Relaxed structures from a DFT study of Mg on Os's site at the I2 stacking fault on (0001) in Os (P63/mmc)

They can include metastable forms and reference structures, such as a clean host or a free molecule. Learned potentials proposed many of the starting structures, and made any amorphous part.

A guest at one site (MgOs143), relaxed in r2SCAN:
144
Lattice="8.2144 -4.7426 0 0 9.4852 0 -1.3691 -0.7904 25.9871" pbc="T T T"
Os 6.845 -3.953 2.11
Os 2.737 -1.581 2.107
Os 5.476 -1.582 2.114
Os 1.368 0.79 2.126
Os 4.106 0.79 2.11
Os 6.844 0.79 2.114
Os 0 3.161 2.107
Os 2.737 3.161 2.11
Os 5.475 3.161 2.112
Os 1.368 5.533 2.114
Os 4.106 5.532 2.114
Os -0.001 7.905 2.11
Os 4.107 -2.372 4.271
Os 6.844 -2.371 4.281
Os -0.002 -0.001 4.27
Os 2.739 -0.001 4.271
Os 5.476 -0.001 4.27
Os 1.368 2.372 4.271
Os 4.106 2.371 4.281
Os 6.843 2.37 4.271
Os -0.001 4.743 4.271
Os 2.737 4.743 4.27
Os 5.474 4.741 4.271
Os 1.369 7.113 4.281
Os 6.845 -3.953 6.432
Os 2.739 -1.581 6.431
Os 5.482 -1.584 6.45
Os 1.369 0.79 6.441
Os 4.108 0.79 6.433
Os 6.846 0.791 6.438
Os 0 3.162 6.431
Os 2.738 3.163 6.433
Os 5.472 3.159 6.447
Os 1.369 5.54 6.45
Os 4.108 5.533 6.438
Os -0.001 7.904 6.432
Os 4.11 -2.371 8.574
Os 6.865 -2.382 8.596
Os -0.002 -0.001 8.555
Os 2.742 -0.001 8.556
Os 5.479 -0.001 8.573
Os 1.37 2.375 8.556
Os 4.089 2.361 8.596
Os 6.844 2.372 8.573
Os 0.002 4.745 8.574
Os 2.739 4.745 8.573
Os 5.477 4.741 8.573
Os 1.369 7.137 8.596
Os 5.471 -1.583 10.741
Os 6.842 0.789 10.732
Os 5.475 3.161 10.74
Os 1.364 5.53 10.741
Os 4.104 5.531 10.732
Os 6.766 -3.974 10.753
Os 2.792 -1.638 10.753
Mg 1.367 0.79 10.825
Os 4.18 0.769 10.755
Os -0.022 3.237 10.753
Os 2.756 3.236 10.755
Os -0.058 7.846 10.753
Os 5.511 -3.144 13.006
Os 1.372 -0.851 13.048
Os 4.081 -0.774 12.978
Os 6.85 -0.82 13.003
Os -0.051 1.613 13.048
Os 2.795 1.613 13.046
Os 5.449 1.595 13.004
Os 1.37 3.922 12.978
Os 4.106 3.921 13.004
Os 6.877 3.97 12.98
Os 0.033 6.345 13.006
Os 2.715 6.343 13.003
Os 4.107 -2.372 15.166
Os 6.841 -2.368 15.164
Os 0 0 15.165
Os 2.737 0 15.164
Os 5.476 -0.001 15.167
Os 1.369 2.37 15.164
Os 4.111 2.373 15.165
Os 6.844 2.371 15.166
Os -0.001 4.743 15.166
Os 2.737 4.743 15.167
Os 5.475 4.742 15.166
Os 1.369 7.109 15.164
Os 5.475 -3.163 17.306
Os 1.369 -0.789 17.31
Os 4.106 -0.79 17.298
Os 6.845 -0.788 17.305
Os 0.001 1.58 17.31
Os 2.736 1.58 17.311
Os 5.478 1.58 17.305
Os 1.369 3.951 17.298
Os 4.107 3.954 17.305
Os 6.847 3.953 17.298
Os -0.002 6.322 17.306
Os 2.74 6.322 17.305
Os 4.109 -2.371 19.476
Os 6.845 -2.371 19.468
Os -0.001 0 19.477
Os 2.74 0 19.473
Os 5.476 0 19.477
Os 1.37 2.373 19.473
Os 4.109 2.372 19.469
Os 6.846 2.373 19.474
Os 0.001 4.744 19.476
Os 2.738 4.743 19.477
Os 5.478 4.742 19.474
Os 1.37 7.114 19.468
Os 5.477 -3.162 21.634
Os 1.37 -0.79 21.633
Os 4.108 -0.79 21.628
Os 6.846 -0.79 21.631
Os 0.001 1.581 21.633
Os 2.739 1.581 21.635
Os 5.477 1.581 21.631
Os 1.37 3.953 21.628
Os 4.108 3.953 21.631
Os 6.846 3.953 21.629
Os 0 6.324 21.634
Os 2.739 6.324 21.631
Os 4.107 -2.371 23.788
Os 6.845 -2.371 23.782
Os 0 0 23.792
Os 2.739 0 23.785
Os 5.476 0 23.788
Os 1.369 2.372 23.785
Os 4.107 2.371 23.783
Os 6.845 2.371 23.786
Os 0 4.743 23.788
Os 2.738 4.742 23.788
Os 5.476 4.743 23.786
Os 1.37 7.114 23.782
Os 5.476 -3.162 25.948
Os 1.369 -0.791 25.942
Os 4.107 -0.79 25.945
Os 6.845 -0.79 25.947
Os 0 1.581 25.942
Os 2.738 1.581 25.949
Os 5.476 1.581 25.946
Os 1.369 3.952 25.945
Os 4.107 3.952 25.946
Os 6.846 3.952 25.94
Os -0.001 6.324 25.948
Os 2.738 6.323 25.947

A guest at one site (MgOs143), relaxed in r2SCAN:
144
Lattice="8.2144 -4.7426 0 0 9.4852 0 -1.3691 -0.7904 25.9871" pbc="T T T"
Os 6.843 -3.951 2.111
Os 2.736 -1.58 2.121
Os 5.475 -1.581 2.11
Os 1.371 0.791 2.11
Os 4.107 0.791 2.11
Os 6.845 0.79 2.108
Os 0 3.16 2.121
Os 2.739 3.161 2.11
Os 5.478 3.163 2.122
Os 1.368 5.532 2.11
Os 4.107 5.533 2.108
Os 0 7.902 2.111
Os 4.103 -2.37 4.279
Os 6.844 -2.366 4.262
Os -0.001 0 4.286
Os 2.743 -0.001 4.262
Os 5.476 0 4.271
Os 1.371 2.376 4.262
Os 4.109 2.373 4.277
Os 6.841 2.366 4.263
Os -0.001 4.739 4.279
Os 2.738 4.742 4.271
Os 5.47 4.742 4.263
Os 1.373 7.11 4.262
Os 6.842 -3.951 6.395
Os 2.726 -1.573 6.445
Os 5.474 -1.579 6.438
Os 1.373 0.793 6.395
Os 4.11 0.792 6.438
Os 6.845 0.788 6.438
Os 0 3.148 6.445
Os 2.741 3.163 6.438
Os 5.49 3.17 6.446
Os 1.37 5.53 6.438
Os 4.104 5.534 6.438
Os -0.001 7.901 6.395
Os 4.106 -2.369 8.58
Os 6.843 -2.352 8.582
Mg 0.001 0 8.646
Os 2.757 -0.007 8.583
Os 5.477 0.001 8.584
Os 1.372 2.391 8.583
Os 4.11 2.373 8.579
Os 6.832 2.36 8.584
Os 0.001 4.741 8.58
Os 2.739 4.743 8.584
Os 5.46 4.736 8.584
Os 1.385 7.102 8.582
Os 2.711 -1.574 10.728
Os 5.469 -1.604 10.747
Os 4.089 0.808 10.748
Os 6.865 0.793 10.749
Os -0.008 3.135 10.728
Os 2.745 3.137 10.748
Os 5.49 3.169 10.728
Os 1.345 5.538 10.747
Os 4.12 5.549 10.749
Os 6.777 -3.915 10.826
Os 1.435 0.828 10.826
Os -0.002 7.827 10.826
Os 5.478 -3.164 12.985
Os 1.353 -0.776 12.993
Os 4.13 -0.782 13.013
Os 6.835 -0.773 13.012
Os 0.004 1.56 12.993
Os 2.731 1.577 12.984
Os 5.478 1.563 13.01
Os 1.388 3.967 13.013
Os 4.093 3.963 13.01
Os 6.867 3.965 13
Os -0.001 6.326 12.985
Os 2.748 6.306 13.012
Os 4.099 -2.368 15.169
Os 6.842 -2.371 15.171
Os -0.001 0 15.17
Os 2.738 0 15.169
Os 5.475 -0.001 15.159
Os 1.369 2.372 15.169
Os 4.112 2.374 15.171
Os 6.845 2.37 15.169
Os -0.001 4.734 15.169
Os 2.737 4.742 15.159
Os 5.475 4.743 15.169
Os 1.367 7.111 15.171
Os 5.475 -3.16 17.301
Os 1.369 -0.792 17.305
Os 4.107 -0.79 17.312
Os 6.844 -0.792 17.31
Os -0.001 1.582 17.305
Os 2.739 1.581 17.3
Os 5.476 1.58 17.307
Os 1.369 3.951 17.312
Os 4.107 3.952 17.307
Os 6.844 3.951 17.308
Os 0.001 6.322 17.301
Os 2.737 6.323 17.31
Os 4.108 -2.371 19.472
Os 6.846 -2.372 19.476
Os 0 0 19.469
Os 2.738 0.002 19.472
Os 5.477 0 19.465
Os 1.371 2.37 19.472
Os 4.109 2.372 19.475
Os 6.847 2.373 19.472
Os 0 4.743 19.472
Os 2.739 4.743 19.465
Os 5.478 4.743 19.472
Os 1.369 7.115 19.476
Os 5.477 -3.161 21.628
Os 1.37 -0.79 21.63
Os 4.108 -0.79 21.632
Os 6.845 -0.79 21.632
Os 0.001 1.581 21.63
Os 2.739 1.581 21.628
Os 5.477 1.581 21.631
Os 1.37 3.952 21.632
Os 4.108 3.953 21.631
Os 6.846 3.953 21.641
Os 0.001 6.324 21.628
Os 2.738 6.324 21.632
Os 4.107 -2.371 23.786
Os 6.845 -2.371 23.789
Os 0.001 0.001 23.78
Os 2.738 0.001 23.785
Os 5.476 0 23.782
Os 1.37 2.371 23.785
Os 4.108 2.372 23.789
Os 6.846 2.371 23.782
Os 0.001 4.742 23.786
Os 2.738 4.743 23.782
Os 5.476 4.743 23.782
Os 1.369 7.114 23.789
Os 5.477 -3.162 25.938
Os 1.368 -0.791 25.939
Os 4.107 -0.79 25.946
Os 6.845 -0.791 25.945
Os -0.001 1.58 25.939
Os 2.739 1.581 25.943
Os 5.476 1.582 25.939
Os 1.369 3.952 25.946
Os 4.108 3.951 25.939
Os 0 6.324 25.938
Os 2.737 6.324 25.945
Os 6.846 3.952 25.955

A guest at one site (MgOs143), relaxed in r2SCAN:
144
Lattice="8.2144 -4.7426 0 0 9.4852 0 -1.3691 -0.7904 25.9871" pbc="T T T"
Os 6.839 -3.95 2.104
Os 2.738 -1.587 2.103
Os 5.479 -1.583 2.116
Os 1.368 0.79 2.124
Os 4.113 0.793 2.103
Os 6.844 0.79 2.11
Os -0.006 3.165 2.103
Os 2.743 3.166 2.103
Os 5.473 3.16 2.114
Os 1.369 5.536 2.116
Os 4.107 5.532 2.11
Os -0.002 7.898 2.104
Os -0.012 -0.007 4.226
Os 2.749 -0.006 4.224
Os 1.369 2.383 4.224
Os 4.11 -2.369 4.27
Os 6.854 -2.377 4.282
Os 5.475 -0.004 4.27
Os 4.097 2.366 4.282
Os 6.841 2.374 4.27
Os 0.003 4.743 4.27
Os 2.734 4.743 4.27
Os 5.477 4.738 4.27
Os 1.368 7.125 4.282
Os 6.823 -3.947 6.445
Os 2.747 -1.604 6.446
Os 5.476 -1.581 6.446
Mg 1.37 0.791 6.421
Os 4.13 0.795 6.445
Os 6.846 0.791 6.445
Os -0.016 3.181 6.446
Os 2.754 3.179 6.445
Os 5.478 3.162 6.447
Os 1.369 5.532 6.446
Os 4.108 5.533 6.445
Os -0.007 7.883 6.445
Os 4.113 -2.372 8.591
Os 6.856 -2.376 8.579
Os -0.001 -0.001 8.63
Os 2.739 0.001 8.631
Os 5.48 -0.003 8.591
Os 1.371 2.372 8.631
Os 4.099 2.367 8.578
Os 6.842 2.371 8.591
Os 0.002 4.748 8.591
Os 2.738 4.748 8.591
Os 5.474 4.74 8.591
Os 1.371 7.126 8.579
Os 5.465 -1.577 10.743
Os 1.362 0.786 10.73
Os 5.482 3.165 10.748
Os 1.367 5.521 10.743
Os 6.836 -3.972 10.761
Os 2.754 -1.579 10.763
Os 4.114 0.768 10.76
Os 6.839 0.787 10.752
Os 0.01 3.175 10.763
Os 2.722 3.178 10.76
Os 4.101 5.529 10.752
Os -0.022 7.906 10.761
Os 5.49 -3.157 13.005
Os 1.373 -0.809 13.012
Os 4.105 -0.786 13.001
Os 6.852 -0.798 13.004
Os -0.014 1.594 13.012
Os 2.76 1.593 13.014
Os 5.47 1.586 13.003
Os 1.371 3.948 13.001
Os 4.108 3.944 13.003
Os 6.852 3.956 13.002
Os 0.011 6.333 13.005
Os 2.735 6.333 13.004
Os 4.106 -2.373 15.167
Os 6.844 -2.371 15.165
Os 0 0 15.166
Os 2.736 0 15.163
Os 5.477 -0.001 15.168
Os 1.368 2.37 15.163
Os 4.107 2.371 15.166
Os 6.844 2.369 15.166
Os -0.002 4.743 15.167
Os 2.737 4.743 15.168
Os 5.474 4.742 15.166
Os 1.368 7.112 15.165
Os 5.476 -3.163 17.305
Os 1.368 -0.79 17.305
Os 4.106 -0.791 17.301
Os 6.845 -0.79 17.305
Os 0 1.58 17.305
Os 2.736 1.58 17.305
Os 5.476 1.58 17.303
Os 1.368 3.951 17.301
Os 4.106 3.953 17.303
Os 6.846 3.953 17.301
Os -0.002 6.324 17.305
Os 2.738 6.323 17.305
Os 4.109 -2.37 19.472
Os 6.846 -2.371 19.47
Os 0 0 19.479
Os 2.74 0 19.47
Os 5.476 0 19.472
Os 1.37 2.372 19.47
Os 4.108 2.372 19.469
Os 6.845 2.373 19.471
Os 0.002 4.743 19.472
Os 2.738 4.743 19.472
Os 5.477 4.742 19.471
Os 1.37 7.114 19.47
Os 5.476 -3.162 21.631
Os 1.37 -0.79 21.627
Os 4.108 -0.791 21.629
Os 6.846 -0.789 21.629
Os 0.001 1.581 21.627
Os 2.739 1.581 21.631
Os 5.477 1.581 21.629
Os 1.369 3.953 21.629
Os 4.108 3.952 21.629
Os 6.846 3.953 21.627
Os 0 6.323 21.631
Os 2.739 6.324 21.629
Os 4.108 -2.372 23.783
Os 6.845 -2.371 23.778
Os 0 0 23.794
Os 2.738 0.001 23.779
Os 5.476 0 23.785
Os 1.37 2.37 23.779
Os 4.107 2.371 23.782
Os 6.846 2.372 23.779
Os 0 4.743 23.783
Os 2.738 4.743 23.785
Os 5.477 4.743 23.779
Os 1.369 7.114 23.778
Os 5.477 -3.162 25.948
Os 1.371 -0.792 25.942
Os 4.107 -0.791 25.942
Os 6.845 -0.789 25.943
Os 0 1.583 25.942
Os 2.737 1.58 25.949
Os 5.475 1.581 25.942
Os 1.368 3.953 25.942
Os 4.107 3.951 25.942
Os 6.843 3.951 25.942
Os 0 6.324 25.948
Os 2.739 6.323 25.943

A guest at one site (MgOs143), relaxed in r2SCAN:
144
Lattice="8.2144 -4.7426 0 0 9.4852 0 -1.3691 -0.7904 25.9871" pbc="T T T"
Os 6.822 -3.947 2.116
Os 2.745 -1.604 2.116
Os 5.474 -1.58 2.115
Mg 1.369 0.79 2.122
Os 4.13 0.795 2.116
Os 6.844 0.79 2.116
Os -0.017 3.179 2.116
Os 2.754 3.179 2.116
Os 5.477 3.162 2.115
Os 1.368 5.53 2.115
Os 4.107 5.532 2.116
Os -0.007 7.881 2.116
Os 4.109 -2.37 4.282
Os 6.855 -2.377 4.267
Os -0.011 -0.007 4.328
Os 2.748 -0.006 4.329
Os 5.475 -0.003 4.282
Os 1.369 2.383 4.329
Os 4.097 2.365 4.267
Os 6.842 2.373 4.282
Os 0.002 4.743 4.282
Os 2.735 4.743 4.282
Os 5.476 4.739 4.282
Os 1.369 7.126 4.267
Os 5.481 -1.584 6.442
Os 1.369 0.79 6.435
Os 6.846 0.791 6.45
Os 5.473 3.16 6.444
Os 1.369 5.538 6.442
Os 4.108 5.534 6.45
Os 6.84 -3.949 6.457
Os 2.738 -1.587 6.458
Os 4.113 0.794 6.457
Os -0.005 3.165 6.458
Os 2.744 3.165 6.457
Os 0 7.898 6.457
Os 4.11 -2.371 8.589
Os 6.846 -2.371 8.584
Os -0.001 0 8.589
Os 2.74 0 8.59
Os 5.478 0 8.59
Os 1.37 2.373 8.59
Os 4.108 2.372 8.584
Os 6.846 2.372 8.589
Os 0.001 4.745 8.589
Os 2.739 4.744 8.59
Os 5.477 4.743 8.589
Os 1.37 7.114 8.584
Os 5.469 -1.578 10.749
Os 1.363 0.787 10.735
Os 6.839 0.787 10.747
Os 1.368 5.525 10.749
Os 4.101 5.53 10.747
Os 6.844 -3.962 10.756
Os 2.741 -1.58 10.757
Os 4.106 0.782 10.756
Os 0.002 3.164 10.757
Os 2.73 3.165 10.756
Os 5.477 3.162 10.752
Os -0.009 7.908 10.756
Os 5.486 -3.159 13.004
Os 1.378 -0.798 13.002
Os 4.107 -0.789 12.997
Os 6.853 -0.796 13.001
Os -0.002 1.592 13.002
Os 2.746 1.585 13.006
Os 5.475 1.588 13
Os 4.113 3.947 13
Os 1.37 3.951 12.997
Os 6.845 3.952 12.996
Os 0.007 6.331 13.004
Os 2.737 6.332 13.001
Os 4.107 -2.373 15.161
Os 6.845 -2.372 15.161
Os -0.001 -0.001 15.167
Os 2.737 0 15.161
Os 5.475 -0.001 15.162
Os 1.369 2.37 15.161
Os 4.106 2.37 15.162
Os 6.845 2.37 15.161
Os -0.001 4.743 15.161
Os 2.737 4.742 15.162
Os 5.475 4.743 15.161
Os 1.368 7.114 15.161
Os 5.475 -3.163 17.304
Os 1.368 -0.79 17.298
Os 4.107 -0.791 17.299
Os 6.844 -0.79 17.301
Os 0 1.58 17.298
Os 2.737 1.58 17.304
Os 5.476 1.58 17.3
Os 1.369 3.952 17.299
Os 4.106 3.953 17.3
Os 6.845 3.952 17.297
Os -0.001 6.323 17.304
Os 2.738 6.322 17.301
Os 4.108 -2.371 19.467
Os 6.846 -2.372 19.462
Os 0 0 19.482
Os 2.738 0.001 19.462
Os 5.477 0 19.47
Os 1.37 2.371 19.462
Os 4.108 2.372 19.465
Os 6.847 2.373 19.463
Os 0.001 4.744 19.467
Os 2.739 4.743 19.47
Os 5.478 4.743 19.463
Os 1.369 7.115 19.462
Os 5.477 -3.161 21.634
Os 1.371 -0.791 21.626
Os 4.108 -0.79 21.625
Os 6.846 -0.789 21.625
Os 0.001 1.583 21.626
Os 2.738 1.581 21.635
Os 5.476 1.581 21.625
Os 1.37 3.953 21.625
Os 4.107 3.952 21.625
Os 6.845 3.952 21.626
Os 0.001 6.324 21.634
Os 2.739 6.323 21.625
Os 4.11 -2.373 23.788
Os 6.84 -2.368 23.773
Os 0 0 23.794
Os 2.744 0.002 23.773
Os 5.476 0 23.783
Os 1.374 2.375 23.773
Os 4.104 2.37 23.786
Os 6.844 2.365 23.774
Os 0 4.746 23.788
Os 2.738 4.743 23.783
Os 5.471 4.745 23.774
Os 1.37 7.108 23.773
Os 2.741 -3.16 25.941
Os 1.378 -0.795 25.897
Os 4.108 -0.793 25.941
Os 0.001 1.59 25.897
Os 5.473 1.582 25.941
Os 4.107 3.949 25.941
Os 6.837 3.947 25.897
Os -1.366 3.954 25.941
Os 1.367 3.954 25.941
Os 5.486 -3.168 25.954
Os 2.727 1.575 25.954
Os 0 6.335 25.954

A guest at one site (MgOs143), relaxed in r2SCAN:
144
Lattice="8.2144 -4.7426 0 0 9.4852 0 -1.3691 -0.7904 25.9871" pbc="T T T"
Os 2.727 -1.576 2.107
Os 5.472 -1.583 2.122
Os 4.106 0.795 2.122
Os 6.848 0.788 2.123
Os -0.001 3.15 2.107
Os 2.741 3.159 2.122
Os 5.486 3.167 2.107
Os 1.365 5.531 2.122
Os 4.106 5.536 2.123
Os 6.835 -3.948 2.166
Os 1.377 0.795 2.165
Os -0.001 7.893 2.166
Os 4.103 -2.37 4.274
Os 6.844 -2.366 4.29
Os -0.001 0 4.265
Os 2.744 -0.002 4.289
Os 5.476 0 4.279
Os 1.37 2.377 4.289
Os 4.11 2.373 4.277
Os 6.84 2.366 4.29
Os -0.001 4.738 4.274
Os 2.737 4.742 4.279
Os 5.469 4.74 4.29
Os 1.373 7.11 4.29
Os 6.844 -3.951 6.449
Os 2.739 -1.581 6.442
Os 5.476 -1.579 6.449
Os 4.109 0.79 6.45
Os 0 3.162 6.442
Os 2.739 3.163 6.45
Os 5.477 3.162 6.442
Os 1.37 5.532 6.449
Os 0 7.903 6.449
Os 1.371 0.791 6.45
Os 6.846 0.79 6.451
Os 4.107 5.533 6.451
Os 4.107 -2.37 8.589
Os 6.846 -2.371 8.593
Os 0.001 0.001 8.577
Os 2.739 0 8.592
Os 5.477 0 8.587
Os 1.369 2.372 8.592
Os 4.109 2.372 8.589
Os 6.846 2.373 8.592
Os 0.001 4.742 8.589
Os 2.739 4.743 8.587
Os 5.478 4.742 8.592
Os 1.37 7.115 8.593
Os 2.731 -1.584 10.744
Os 5.474 -1.585 10.747
Os 4.102 0.791 10.747
Os 6.844 0.79 10.749
Os -0.006 3.157 10.744
Os 2.736 3.157 10.747
Os 5.469 3.157 10.744
Os 1.365 5.533 10.747
Os 4.107 5.532 10.749
Os 6.838 -3.949 10.75
Os 1.368 0.79 10.754
Os -0.001 7.896 10.75
Os 5.477 -3.161 12.998
Os 1.371 -0.784 12.999
Os 4.114 -0.786 13.002
Os 6.847 -0.783 13.002
Os 0.006 1.579 12.999
Os 2.737 1.58 12.998
Os 5.482 1.579 13
Os 1.376 3.956 13.002
Os 4.109 3.958 13
Os 6.852 3.956 13.013
Os 0.001 6.324 12.998
Os 2.745 6.321 13.002
Os 4.105 -2.371 15.161
Os 6.844 -2.371 15.162
Os -0.001 -0.001 15.158
Os 2.738 0 15.16
Os 5.475 -0.001 15.159
Os 1.368 2.371 15.16
Os 4.107 2.371 15.162
Os 6.845 2.371 15.157
Os -0.001 4.741 15.161
Os 2.737 4.742 15.159
Os 5.476 4.742 15.157
Os 1.368 7.113 15.162
Os 5.476 -3.162 17.294
Os 1.368 -0.791 17.294
Os 4.107 -0.791 17.3
Os 6.845 -0.792 17.299
Os -0.001 1.58 17.294
Os 2.739 1.581 17.297
Os 5.476 1.581 17.295
Os 1.369 3.952 17.3
Os 4.107 3.951 17.295
Os 6.845 3.952 17.311
Os 0 6.324 17.294
Os 2.737 6.324 17.299
Os 4.107 -2.371 19.467
Os 6.846 -2.372 19.474
Os 0.003 0.002 19.465
Os 2.739 0.002 19.466
Os 5.477 0 19.465
Os 1.371 2.371 19.466
Os 4.11 2.373 19.475
Os 6.846 2.369 19.465
Os 0 4.742 19.467
Os 2.739 4.743 19.465
Os 5.474 4.745 19.465
Os 1.369 7.115 19.474
Os 5.477 -3.155 21.618
Os 1.376 -0.792 21.618
Os 4.108 -0.79 21.625
Os 6.846 -0.794 21.633
Os 0.002 1.587 21.618
Os 2.741 1.583 21.632
Os 5.472 1.577 21.619
Os 1.37 3.953 21.625
Os 4.102 3.951 21.619
Os 6.847 3.953 21.637
Os 0.006 6.321 21.618
Os 2.736 6.326 21.633
Os 0.009 0.005 23.738
Os 6.845 2.363 23.737
Os 5.469 4.746 23.737
Os 4.105 -2.372 23.779
Os 6.845 -2.384 23.793
Os 2.739 0.003 23.779
Os 5.478 -0.002 23.779
Os 1.372 2.371 23.779
Os 4.118 2.378 23.793
Os -0.002 4.741 23.779
Os 2.737 4.745 23.779
Os 1.358 7.12 23.793
Os 5.468 -3.138 25.947
Os 1.393 -0.796 25.947
Os 4.107 -0.79 25.948
Os 6.845 -0.789 25.947
Os 0.007 1.604 25.947
Os 2.737 1.58 25.947
Os 5.46 1.562 25.947
Os 4.083 3.947 25.947
Os 1.369 3.952 25.948
Mg 6.845 3.952 25.949
Os 0.017 6.304 25.947
Os 2.739 6.323 25.947
